Relaxed structures from a DFT study of an interstitial O2 molecule in amorphous Ga-Zn oxide (Ga:Zn = 2:1)

They can include metastable forms and reference structures, such as a clean host or a free molecule. Learned potentials proposed many of the starting structures, and made any amorphous part.

A periodic cell (Ga48O98Zn24, net moment 2 μB), relaxed in r2SCAN:
170
Lattice="12.6909 0 0 0 12.6909 0 0 0 12.6909" pbc="T T T"
Ga 10.417 1.973 0.042
O 3.882 2.387 0.115
Ga 10.423 11.527 0.087
O 11.588 0.442 0.173
O 3.385 6.218 0.332
O 5.42 9.294 0.328
O 8.291 9.858 0.254
Ga 5.557 3.017 0.444
Ga 7.677 0.625 0.514
Ga 7.474 5.548 0.543
O 7.316 7.361 0.457
Ga 8.981 8.187 0.606
Zn 1.105 10.488 0.566
O 1.196 4.238 0.808
O 3.455 12.008 0.848
Ga 2.259 2.73 0.852
O 8.892 1.869 1.062
O 2.738 9.154 1.132
Ga 4.202 10.362 1.175
O 12.382 8.924 1.291
O 11.341 2.717 1.507
O 11.552 5.819 1.484
Ga 12.342 4.176 1.824
Ga 0.208 7.198 1.833
Zn 5.968 8.055 1.829
O 10.117 10.799 1.764
O 7.114 12.095 1.765
O 1.518 1.371 1.878
Ga 3.224 5.676 2.048
Ga 8.184 10.585 2.073
O 0.575 11.521 2.194
O 6.068 3.177 2.255
O 7.934 5.567 2.317
O 9.7 8.114 2.285
Ga 2.83 0.133 2.416
Ga 12.529 0.557 2.403
O 3.302 3.88 2.462
Ga 11.136 9.261 2.628
O 1.779 6.662 2.662
Zn 9.796 2.105 2.771
O 4.541 7.015 2.812
O 4.354 1.044 2.906
Zn 2.94 8.314 2.936
O 7.127 9.204 2.868
O 10.732 0.454 2.995
O 4.619 10.541 2.957
Zn 5.684 12.253 3.135
Ga 7.29 4.147 3.236
Ga 4.55 2.817 3.336
Zn 9.028 6.75 3.532
O 12.665 4.187 3.591
O 12.068 7.647 3.62
O 8.689 3.157 3.847
O 7.225 1.107 3.99
Ga 0.903 10.842 3.998
O 8.651 10.922 3.963
O 2.441 11.974 3.999
O 1.704 9.146 4.149
O 11.602 10.379 4.092
Ga 10.287 11.757 4.111
O 0.294 1.027 4.224
Zn 11.864 5.791 4.468
Zn 5.193 6.272 4.475
O 10.051 5.504 4.569
Ga 7.703 9.442 4.611
O 8.104 0.77 4.747
Ga 12.623 2.734 4.667
O 6.595 4.959 4.721
Zn 3.908 10.963 4.8
Ga 0.615 7.955 5.037
O 5.038 2.891 5.069
O 8.464 7.856 5.069
O 5.455 12.236 5.16
Ga 9.507 3.956 5.29
O 10.91 2.714 5.461
O 3.56 5.472 5.47
O 0.703 6.201 5.592
Zn 1.553 0.381 5.656
O 1.176 3.19 5.906
Ga 1.921 4.886 5.949
O 0.809 11.194 5.894
O 10.426 12.296 5.899
Zn 4.778 1.258 6.019
O 5.402 7.261 6.148
O 6.653 9.862 6.092
Ga 6.437 3.739 6.192
O 3.627 9.772 6.256
Zn 11.742 10.355 6.338
Ga 10.891 1.251 6.582
O 3.107 0.706 6.652
O 8.38 4.11 6.706
Ga 9.205 7.994 6.745
O 0.041 8.661 6.667
Ga 5.157 8.949 6.75
O 9.775 9.737 6.68
Ga 6.34 11.626 6.662
O 6.492 2.047 7.029
Ga 4.376 6.006 7.05
O 7.953 12.326 7.132
O 12.657 1.13 7.188
O 10.54 6.784 7.182
Zn 1.927 10.154 7.201
Ga 9.511 11.376 7.499
O 5.572 4.704 7.559
Ga 0.941 2.885 7.821
O 2.065 4.497 7.78
Zn 9.05 5.459 7.883
Ga 7.873 1.36 7.985
O 9.736 1.506 8.003
Ga 11.966 7.659 8.047
O 8.121 7.275 8.144
O 11.461 11.289 8.14
O 5.19 11.656 8.054
O 3.35 6.824 8.319
Zn 3.123 0.492 8.533
O 12.012 3.462 8.541
Ga 0.074 12.551 8.542
O 5.335 8.705 8.608
O 1.674 11.725 8.791
O 1.942 9.147 8.859
O 1.923 1.954 9.04
Ga 1.974 5.831 9.02
O 0.263 6.456 9.02
Ga 6.666 7.581 9.25
O 9.109 11.037 9.31
Zn 10.96 2.123 9.447
Ga 5.944 4.371 9.354
Ga 3.595 8.491 9.383
Zn 11.709 5.045 9.523
O 11.1 8.451 9.511
O 7.59 3.616 9.604
O 7.337 0.808 9.661
O 9.76 5.492 9.726
Zn 10.88 10.367 9.783
Ga 5.03 11.391 9.827
O 5.905 6.093 10.032
O 12.023 0.609 10.058
Zn 9.448 7.577 10.066
O 4.75 3.263 10.169
O 4.224 0.354 10.277
Ga 1.899 10.504 10.273
Zn 2.808 2.986 10.38
O 3.767 10.221 10.41
Ga 8.073 12.008 10.401
Zn 5.777 1.645 10.451
O 2.152 4.875 10.614
O 7.643 8.39 10.583
Ga 8.925 4.097 10.694
O 3.539 7.523 10.923
O 6.526 11.079 10.908
O 10.063 2.669 11.083
O 11.936 4.924 11.492
Ga 0.346 0.608 11.569
Zn 4.668 6.007 11.583
O 1.264 9.288 11.591
O 11.287 10.447 11.64
O 1.477 11.855 11.66
Ga 6.827 9.482 11.847
Zn 3.2 0.44 11.946
O 1.602 1.934 11.855
Zn 12.083 8.634 11.852
Ga 1.011 5.275 11.964
O 8.91 12.429 12.039
O 10.257 7.539 12.082
O 6.436 1.612 12.331
O 9.022 4.936 12.381
Ga 2.478 7.923 12.362
Ga 10.697 5.785 12.51
O 5.997 4.723 12.57
O 0.804 6.988 12.614

A periodic cell (Ga48O98Zn24, net moment 2 μB), relaxed in HSE06:
170
Lattice="12.6909 0 0 0 12.6909 0 0 0 12.6909" pbc="T T T"
Ga 10.418 1.974 0.024
O 11.57 0.444 0.133
O 3.883 2.394 0.124
Ga 10.418 11.536 0.07
O 3.386 6.22 0.333
O 5.429 9.305 0.332
O 8.287 9.853 0.259
Ga 7.677 0.622 0.504
Ga 5.555 3.02 0.454
O 7.324 7.355 0.473
Ga 7.481 5.545 0.553
Ga 8.979 8.19 0.612
Zn 1.145 10.502 0.567
Ga 2.256 2.716 0.847
O 1.194 4.219 0.797
O 3.439 11.996 0.853
O 8.902 1.848 1.046
O 2.749 9.152 1.135
Ga 4.207 10.36 1.178
O 12.389 8.925 1.297
O 11.324 2.741 1.472
O 11.568 5.816 1.48
O 10.119 10.806 1.748
Ga 12.346 4.17 1.814
Ga 0.212 7.198 1.835
Zn 5.977 8.065 1.835
O 7.126 12.104 1.767
O 1.521 1.363 1.886
Ga 3.233 5.678 2.045
Ga 8.191 10.594 2.069
O 0.59 11.513 2.212
O 6.067 3.178 2.262
O 7.937 5.558 2.322
O 9.705 8.124 2.285
Ga 2.837 0.128 2.424
Ga 12.563 0.537 2.456
O 3.312 3.89 2.466
Ga 11.137 9.271 2.619
Zn 9.814 2.111 2.741
O 1.782 6.655 2.652
O 4.544 7.01 2.817
O 4.352 1.048 2.902
Zn 2.934 8.301 2.935
O 7.135 9.221 2.867
O 10.765 0.46 3.006
O 4.622 10.551 2.952
Zn 5.682 12.259 3.123
Ga 7.296 4.14 3.238
Ga 4.549 2.821 3.339
Zn 9.036 6.75 3.537
O 12.653 4.163 3.58
O 12.073 7.645 3.611
O 8.706 3.158 3.831
O 7.255 1.121 4.006
Ga 0.919 10.824 4.009
O 8.669 10.924 3.954
O 2.445 11.968 4.002
O 11.61 10.379 4.081
Ga 10.301 11.756 4.109
O 0.318 1.038 4.246
O 1.704 9.13 4.159
Zn 11.87 5.783 4.438
Zn 5.18 6.259 4.489
O 10.058 5.496 4.565
Ga 7.716 9.45 4.604
Ga 12.623 2.737 4.685
O 6.584 4.941 4.716
O 8.114 0.79 4.756
Zn 3.928 10.975 4.802
Ga 0.602 7.948 5.035
O 5.029 2.889 5.071
O 8.46 7.864 5.066
O 5.471 12.243 5.161
Ga 9.508 3.952 5.282
O 10.91 2.709 5.465
O 3.553 5.467 5.495
O 0.702 6.195 5.573
Zn 1.56 0.368 5.672
O 1.166 3.2 5.921
O 0.814 11.181 5.897
O 10.43 12.294 5.894
Zn 4.778 1.26 6.025
Ga 1.914 4.891 5.962
O 6.649 9.86 6.074
Ga 6.431 3.739 6.195
O 5.383 7.259 6.154
O 3.643 9.776 6.252
Zn 11.74 10.349 6.343
Ga 10.889 1.245 6.581
O 3.114 0.698 6.667
O 8.377 4.114 6.69
Ga 9.187 7.998 6.746
O 0.017 8.646 6.657
O 9.763 9.736 6.676
Ga 6.346 11.617 6.656
Ga 5.165 8.947 6.75
O 6.499 2.05 7.027
Ga 4.372 6.006 7.066
O 7.955 12.319 7.125
O 12.649 1.127 7.194
O 10.513 6.78 7.168
Zn 1.953 10.157 7.202
Ga 9.508 11.371 7.494
O 5.569 4.704 7.563
Ga 0.925 2.895 7.83
O 2.042 4.508 7.787
Zn 9.039 5.466 7.875
Ga 7.869 1.345 7.976
O 9.729 1.5 7.992
Ga 11.935 7.647 8.029
O 8.101 7.279 8.135
O 11.45 11.288 8.135
O 5.214 11.63 8.053
O 3.346 6.816 8.336
Zn 3.096 0.503 8.549
O 12.002 3.463 8.548
Ga 0.061 12.541 8.537
O 5.331 8.692 8.604
O 1.66 11.724 8.8
O 1.959 9.152 8.859
O 1.922 1.979 9.041
Ga 1.953 5.842 9.018
O 0.244 6.461 9.001
Ga 6.663 7.582 9.254
O 9.101 11.047 9.301
Zn 10.949 2.115 9.439
Ga 5.944 4.375 9.355
Ga 3.6 8.488 9.39
Zn 11.703 5.048 9.53
O 11.06 8.446 9.469
O 7.583 3.63 9.623
O 7.333 0.809 9.653
O 9.752 5.494 9.723
Zn 10.856 10.346 9.773
Ga 5.03 11.392 9.82
O 12.035 0.616 10.047
O 5.901 6.094 10.028
Zn 9.442 7.565 10.076
O 4.752 3.268 10.167
O 4.226 0.349 10.276
Ga 1.905 10.497 10.274
Zn 2.811 3.013 10.372
O 3.769 10.227 10.403
Ga 8.064 12.01 10.39
Zn 5.776 1.648 10.46
O 2.132 4.892 10.613
O 7.632 8.382 10.593
Ga 8.925 4.107 10.696
O 3.557 7.541 10.94
O 6.526 11.074 10.897
O 10.062 2.682 11.075
O 11.936 4.943 11.497
Ga 0.343 0.599 11.563
Zn 4.678 6.016 11.591
O 1.272 9.287 11.595
O 11.27 10.444 11.629
O 1.47 11.847 11.657
Ga 6.83 9.49 11.848
Zn 3.193 0.435 11.944
O 1.612 1.908 11.861
Zn 12.087 8.66 11.901
Ga 1.007 5.282 11.974
O 8.893 12.417 12.028
O 10.258 7.541 12.096
O 6.432 1.616 12.342
O 9.025 4.947 12.38
Ga 2.482 7.922 12.366
Ga 10.698 5.791 12.517
O 6.004 4.723 12.587
O 0.812 6.991 12.623

A periodic cell (Ga48O98Zn24, charge -1, net moment 1 μB), relaxed in r2SCAN:
170
Lattice="12.6909 0 0 0 12.6909 0 0 0 12.6909" pbc="T T T"
O 11.601 0.354 0.144
Ga 10.513 1.939 0.11
O 3.918 2.355 0.141
Ga 10.408 11.487 0.087
O 3.309 6.193 0.271
O 5.379 9.237 0.306
O 8.271 9.868 0.26
O 7.301 7.421 0.414
Ga 7.71 0.633 0.468
Ga 5.576 3.025 0.474
Ga 7.434 5.612 0.55
Ga 8.978 8.205 0.638
Zn 1 10.416 0.554
Ga 2.288 2.714 0.848
O 1.227 4.222 0.831
O 3.628 11.995 0.926
O 2.608 9.157 0.977
O 8.962 1.824 1.064
Ga 4.132 10.259 1.16
O 12.357 8.914 1.288
O 11.612 2.509 1.513
O 11.562 5.753 1.517
Ga 12.362 4.111 1.847
Ga 0.219 7.195 1.835
O 10.096 10.781 1.771
O 7.133 12.167 1.786
O 1.627 1.339 1.883
Zn 5.914 8.1 1.903
Ga 3.254 5.701 2.019
Ga 8.166 10.629 2.083
O 0.541 11.536 2.2
O 6.123 3.162 2.285
O 7.818 5.711 2.343
O 9.699 8.095 2.307
Ga 2.962 0.164 2.441
Ga 12.553 0.625 2.374
O 3.342 3.903 2.466
O 1.828 6.726 2.636
Ga 11.132 9.251 2.64
O 4.616 6.854 2.76
Zn 9.513 1.781 2.916
Zn 2.968 8.395 2.935
O 7.126 9.251 2.869
O 10.786 0.406 3.05
O 4.456 1.103 2.959
O 4.348 9.827 2.953
Ga 7.332 4.196 3.217
Zn 6.145 0.174 3.377
Ga 4.58 2.892 3.384
O 8.915 3.412 3.599
O 12.653 4.173 3.62
Zn 9.047 6.732 3.568
O 12.051 7.604 3.607
O 7.906 0.959 3.99
Ga 0.923 10.858 3.965
O 8.644 10.94 3.986
O 2.544 11.921 3.958
O 11.587 10.343 4.121
Ga 10.293 11.729 4.145
O 0.372 1.044 4.202
O 1.628 9.143 4.152
Zn 5.216 6.196 4.448
Zn 11.85 5.764 4.467
Ga 7.72 9.448 4.611
Zn 4.071 10.868 4.612
Ga 12.605 2.711 4.693
O 6.629 4.897 4.753
O 10.037 5.589 4.758
Ga 0.576 7.947 5.036
O 5.111 2.827 5.108
O 8.453 7.858 5.077
O 5.499 12.235 5.13
O 7.949 1.517 5.191
Ga 9.501 3.933 5.255
O 10.899 2.698 5.475
O 3.573 5.37 5.47
Zn 1.621 0.378 5.603
O 0.706 6.194 5.59
O 1.153 3.182 5.933
O 0.823 11.225 5.865
O 10.41 12.282 5.932
Ga 1.908 4.876 5.974
Zn 4.806 1.244 6.13
O 5.377 7.235 6.09
O 6.658 9.847 6.091
Ga 6.466 3.676 6.239
O 3.686 9.815 6.187
Zn 11.759 10.354 6.338
Ga 10.823 1.257 6.613
O 3.11 0.705 6.679
O 8.393 4.024 6.71
O 12.681 8.642 6.667
Ga 5.158 8.916 6.707
O 9.764 9.709 6.694
Ga 6.332 11.601 6.661
Ga 9.2 7.96 6.753
Ga 4.388 5.973 7.022
Zn 2 10.207 7.118
O 7.933 12.317 7.135
O 12.604 1.139 7.202
O 6.347 2.087 7.299
O 10.528 6.776 7.27
Ga 9.495 11.355 7.488
O 5.623 4.732 7.571
Ga 0.902 2.874 7.838
O 2.03 4.485 7.805
Zn 9.052 5.404 7.888
Ga 7.833 1.325 8.021
O 9.701 1.482 8.062
O 8.086 7.208 8.115
Ga 11.972 7.655 8.08
O 11.467 11.261 8.143
O 5.184 11.649 8.058
O 3.332 6.799 8.256
Ga 0.062 12.548 8.527
Zn 3.114 0.486 8.564
O 11.983 3.448 8.585
O 5.327 8.663 8.568
O 1.968 9.168 8.746
O 1.666 11.735 8.805
O 1.9 1.938 9.043
Ga 1.985 5.823 9.046
O 0.269 6.455 9.059
Ga 6.653 7.54 9.232
Ga 3.578 8.466 9.317
O 9.098 11 9.294
Ga 5.942 4.342 9.363
Zn 10.946 2.095 9.498
Zn 11.705 5.041 9.558
O 11.11 8.422 9.579
O 7.322 0.751 9.701
O 7.582 3.594 9.681
O 9.742 5.457 9.755
Zn 10.871 10.362 9.781
Ga 5.023 11.354 9.831
O 5.873 6.073 10.045
O 12.04 0.58 10.071
Zn 9.434 7.525 10.081
O 4.732 3.249 10.178
Ga 1.885 10.47 10.231
O 4.225 0.317 10.305
Zn 2.793 2.953 10.387
O 3.751 10.171 10.387
Ga 8.05 11.935 10.406
Zn 5.772 1.635 10.456
O 7.644 8.363 10.546
O 2.118 4.826 10.619
Ga 8.929 4.066 10.761
O 3.412 7.445 10.819
O 6.51 10.998 10.904
O 10.091 2.655 11.158
O 1.163 9.231 11.445
O 11.921 4.896 11.528
Ga 0.377 0.544 11.575
Zn 4.612 5.987 11.562
O 11.258 10.405 11.64
Zn 12.024 8.558 11.709
O 1.521 11.796 11.708
O 1.633 1.88 11.864
Ga 6.819 9.394 11.867
Zn 3.231 0.378 11.998
Ga 1.009 5.25 11.99
O 8.9 12.383 12.022
O 10.231 7.506 12.108
O 6.481 1.66 12.325
Ga 2.39 7.908 12.272
O 8.996 4.931 12.441
O 5.966 4.745 12.608
Ga 10.688 5.763 12.556
O 0.738 6.969 12.599

A periodic cell (Ga48O98Zn24, charge -1, net moment 1 μB), relaxed in HSE06:
170
Lattice="12.6909 0 0 0 12.6909 0 0 0 12.6909" pbc="T T T"
O 11.589 0.353 0.116
Ga 10.518 1.936 0.103
O 3.919 2.372 0.148
Ga 10.402 11.492 0.074
O 3.301 6.187 0.271
O 5.39 9.253 0.308
O 8.27 9.862 0.264
O 7.306 7.412 0.436
Ga 7.709 0.631 0.464
Ga 5.575 3.034 0.481
Ga 7.445 5.607 0.562
Ga 8.973 8.204 0.644
Zn 1.013 10.42 0.556
Ga 2.282 2.698 0.834
O 1.225 4.202 0.82
O 3.62 11.992 0.931
O 2.614 9.162 0.972
O 8.971 1.808 1.054
Ga 4.134 10.261 1.16
O 12.36 8.917 1.286
O 11.615 2.504 1.502
O 11.579 5.745 1.513
Ga 12.369 4.099 1.84
Ga 0.222 7.2 1.832
O 10.095 10.788 1.757
O 7.136 12.163 1.776
O 1.629 1.338 1.888
Zn 5.915 8.112 1.906
Ga 3.258 5.707 2.019
Ga 8.171 10.632 2.081
O 0.544 11.54 2.212
O 6.118 3.172 2.288
O 7.841 5.69 2.347
O 9.704 8.107 2.306
Ga 2.963 0.167 2.443
Ga 12.565 0.624 2.402
O 3.348 3.919 2.481
O 1.829 6.729 2.625
Ga 11.133 9.263 2.629
O 4.614 6.859 2.765
Zn 9.511 1.781 2.905
Zn 2.966 8.397 2.933
O 7.131 9.262 2.87
O 4.349 9.829 2.946
O 4.452 1.108 2.959
O 10.798 0.412 3.065
Ga 7.329 4.194 3.229
Zn 6.139 0.17 3.366
Ga 4.578 2.897 3.383
O 8.893 3.392 3.626
O 12.646 4.154 3.611
Zn 9.054 6.736 3.571
O 12.057 7.608 3.595
O 7.901 0.952 3.968
Ga 0.93 10.854 3.969
O 8.662 10.929 3.978
O 2.546 11.92 3.955
O 11.59 10.344 4.111
Ga 10.301 11.728 4.146
O 0.386 1.057 4.21
O 1.627 9.14 4.157
Zn 11.863 5.762 4.434
Zn 5.19 6.191 4.462
Ga 7.729 9.449 4.605
Zn 4.075 10.865 4.609
Ga 12.601 2.713 4.705
O 10.054 5.578 4.739
O 6.612 4.897 4.751
Ga 0.566 7.948 5.032
O 5.116 2.829 5.101
O 8.451 7.861 5.08
O 5.505 12.23 5.127
O 7.96 1.448 5.171
Ga 9.507 3.939 5.257
O 10.897 2.694 5.481
O 3.566 5.366 5.498
Zn 1.633 0.37 5.603
O 0.711 6.196 5.569
O 1.139 3.193 5.943
O 0.829 11.219 5.864
O 10.411 12.277 5.933
Ga 1.898 4.88 5.981
Zn 4.811 1.246 6.121
O 5.355 7.232 6.104
O 6.655 9.842 6.076
Ga 6.463 3.686 6.241
O 3.7 9.814 6.186
Zn 11.761 10.351 6.34
Ga 10.82 1.251 6.612
O 3.117 0.711 6.683
O 8.39 4.042 6.698
O 12.662 8.63 6.66
Ga 5.165 8.914 6.712
O 9.758 9.706 6.7
Ga 6.336 11.592 6.652
Ga 9.185 7.965 6.757
Ga 4.382 5.97 7.042
Zn 2.022 10.212 7.118
O 7.932 12.3 7.143
O 12.593 1.138 7.208
O 6.366 2.087 7.277
O 10.505 6.777 7.265
Ga 9.495 11.349 7.487
O 5.618 4.727 7.579
Ga 0.887 2.88 7.842
O 2.007 4.492 7.805
Zn 9.04 5.414 7.893
Ga 7.83 1.309 8.012
O 9.694 1.48 8.052
O 8.074 7.217 8.118
Ga 11.948 7.649 8.07
O 11.462 11.26 8.141
O 5.203 11.633 8.052
O 3.333 6.786 8.285
Ga 0.054 12.541 8.523
Zn 3.092 0.496 8.567
O 11.974 3.446 8.592
O 5.326 8.653 8.568
O 1.987 9.172 8.744
O 1.656 11.734 8.811
O 1.9 1.959 9.04
Ga 1.964 5.825 9.04
O 0.254 6.456 9.04
Ga 6.651 7.543 9.242
Ga 3.584 8.464 9.327
O 9.097 11.012 9.292
Ga 5.947 4.347 9.37
Zn 10.938 2.085 9.495
Zn 11.704 5.039 9.567
O 11.095 8.416 9.567
O 7.321 0.756 9.696
O 7.582 3.613 9.699
O 9.74 5.46 9.759
Zn 10.856 10.348 9.773
Ga 5.024 11.357 9.82
O 5.873 6.076 10.043
O 12.052 0.585 10.063
Zn 9.431 7.518 10.095
O 4.737 3.251 10.172
Ga 1.892 10.463 10.228
O 4.228 0.314 10.301
Zn 2.797 2.974 10.376
O 3.755 10.181 10.378
Ga 8.044 11.941 10.397
Zn 5.77 1.635 10.47
O 2.104 4.841 10.616
O 7.635 8.356 10.562
Ga 8.935 4.073 10.768
O 3.446 7.474 10.847
O 6.513 10.997 10.888
O 10.099 2.666 11.16
O 1.169 9.225 11.438
O 11.927 4.913 11.534
Ga 0.375 0.533 11.569
Zn 4.623 5.999 11.574
O 11.248 10.408 11.632
Zn 12.023 8.574 11.729
O 1.512 11.784 11.705
O 1.646 1.851 11.863
Ga 6.822 9.411 11.867
Zn 3.223 0.364 11.992
Ga 1.014 5.256 12.001
O 8.886 12.376 12.016
O 10.231 7.506 12.122
O 6.479 1.665 12.339
Ga 2.391 7.911 12.274
O 9.004 4.939 12.442
O 5.978 4.748 12.619
Ga 10.694 5.767 12.562
O 0.744 6.973 12.604

A periodic cell (Ga48O98Zn24, charge -2), relaxed in r2SCAN:
170
Lattice="12.6909 0 0 0 12.6909 0 0 0 12.6909" pbc="T T T"
O 11.572 0.334 0.125
Ga 10.52 1.94 0.121
O 3.895 2.381 0.108
Ga 10.377 11.482 0.089
O 3.323 6.228 0.267
O 5.351 9.239 0.305
O 8.24 9.885 0.274
Ga 5.562 3.03 0.446
O 7.275 7.454 0.385
Ga 7.698 0.655 0.466
Ga 7.395 5.642 0.537
Zn 0.969 10.413 0.557
Ga 8.954 8.222 0.66
O 1.216 4.234 0.841
Ga 2.272 2.718 0.851
O 3.624 12.001 0.919
O 8.964 1.832 1.048
O 2.58 9.162 0.963
Ga 4.102 10.26 1.157
O 12.336 8.904 1.31
O 11.701 2.471 1.472
O 11.54 5.745 1.51
O 10.072 10.769 1.772
O 1.649 1.341 1.902
Ga 12.341 4.109 1.864
Ga 0.191 7.182 1.85
Zn 5.889 8.111 1.918
O 7.183 12.265 1.873
Ga 3.253 5.711 2.012
Ga 8.14 10.672 2.097
O 6.131 3.173 2.247
O 0.496 11.549 2.193
O 7.724 5.777 2.337
O 9.673 8.072 2.324
Ga 3.005 0.187 2.448
Ga 12.53 0.656 2.369
O 3.354 3.912 2.445
O 1.814 6.724 2.632
Ga 11.099 9.241 2.654
O 4.605 6.854 2.775
O 4.502 1.116 2.948
Zn 2.947 8.388 2.941
O 7.106 9.278 2.864
O 4.322 9.811 2.945
O 10.746 0.427 3.038
Zn 9.372 1.742 2.952
Ga 7.412 4.163 3.144
O 9.122 3.582 3.335
Ga 4.599 2.909 3.374
Zn 6.273 0.358 3.522
O 12.611 4.196 3.637
Zn 9.032 6.677 3.596
O 12.004 7.569 3.623
Ga 0.906 10.864 3.943
O 2.537 11.92 3.938
O 8.623 10.964 3.997
O 1.58 9.134 4.129
O 11.556 10.347 4.121
Ga 10.274 11.755 4.145
O 0.346 1.059 4.195
O 7.893 1.255 4.175
Zn 5.266 6.126 4.422
Zn 11.737 5.734 4.553
Ga 7.712 9.459 4.603
Zn 4.079 10.884 4.593
Ga 12.564 2.724 4.698
O 6.654 4.808 4.689
O 9.93 5.538 4.867
Ga 0.544 7.925 5.025
O 5.037 2.816 5.119
O 8.457 7.876 5.069
O 5.476 12.245 5.148
Ga 9.348 3.791 5.203
O 8.013 2.176 5.329
O 3.54 5.376 5.442
O 10.876 2.694 5.48
Zn 1.582 0.386 5.592
O 0.657 6.178 5.6
O 0.811 11.225 5.844
O 1.128 3.179 5.934
O 10.416 12.285 5.936
Ga 1.885 4.875 5.972
O 5.394 7.194 6.061
O 3.671 9.785 6.146
O 6.63 9.835 6.073
Zn 4.745 1.244 6.16
Ga 6.539 3.541 6.169
Zn 11.747 10.357 6.32
Ga 10.806 1.266 6.615
O 3.06 0.665 6.691
Ga 9.209 7.975 6.74
O 0.007 8.654 6.665
Ga 5.139 8.876 6.666
O 9.766 9.722 6.685
Ga 6.302 11.584 6.665
O 8.389 4.071 6.786
Ga 4.404 5.92 6.988
Zn 1.986 10.184 7.082
O 7.919 12.296 7.082
O 12.591 1.137 7.206
O 10.558 6.817 7.269
O 6.253 2.035 7.359
O 5.634 4.671 7.506
Ga 9.488 11.366 7.48
Ga 0.884 2.87 7.843
O 2.006 4.482 7.807
Zn 9.115 5.438 7.845
Ga 7.813 1.3 7.945
O 9.688 1.437 8.072
O 8.117 7.247 8.126
Ga 11.999 7.678 8.093
O 11.463 11.249 8.144
O 5.156 11.614 8.06
O 3.342 6.773 8.219
O 5.315 8.649 8.534
Ga 0.047 12.543 8.527
Zn 3.09 0.474 8.578
O 11.966 3.441 8.598
O 1.963 9.158 8.721
O 1.647 11.724 8.813
O 1.887 1.938 9.05
Ga 1.998 5.821 9.052
O 0.277 6.456 9.065
Ga 6.647 7.538 9.207
Ga 5.938 4.327 9.298
Ga 3.571 8.447 9.285
O 9.084 10.996 9.284
Zn 10.915 2.087 9.503
Zn 11.695 5.045 9.554
O 11.116 8.423 9.596
O 7.311 0.725 9.652
O 7.532 3.554 9.756
O 9.729 5.462 9.752
Zn 10.856 10.367 9.784
Ga 5.006 11.347 9.837
O 5.851 6.065 9.991
O 12.025 0.576 10.069
Zn 9.415 7.53 10.063
O 4.717 3.26 10.154
Ga 1.873 10.452 10.223
O 4.217 0.315 10.303
Zn 5.793 1.657 10.405
Zn 2.791 2.945 10.395
O 3.739 10.146 10.379
Ga 8.028 11.929 10.396
O 7.62 8.364 10.534
O 2.101 4.815 10.629
Ga 8.911 4.071 10.761
O 3.355 7.411 10.776
O 6.494 10.984 10.904
O 10.091 2.671 11.17
O 1.141 9.217 11.429
O 11.894 4.911 11.526
Zn 4.59 5.965 11.521
Ga 0.358 0.528 11.576
O 11.232 10.396 11.646
Zn 12.001 8.548 11.698
O 1.505 11.78 11.708
O 1.611 1.865 11.873
Ga 6.801 9.376 11.874
Zn 3.218 0.384 11.995
Ga 0.979 5.245 11.992
O 8.867 12.374 12.019
O 10.204 7.52 12.118
O 6.457 1.652 12.303
Ga 2.375 7.899 12.262
O 8.963 4.95 12.44
O 5.941 4.758 12.583
Ga 10.656 5.772 12.558
O 0.723 6.966 12.606
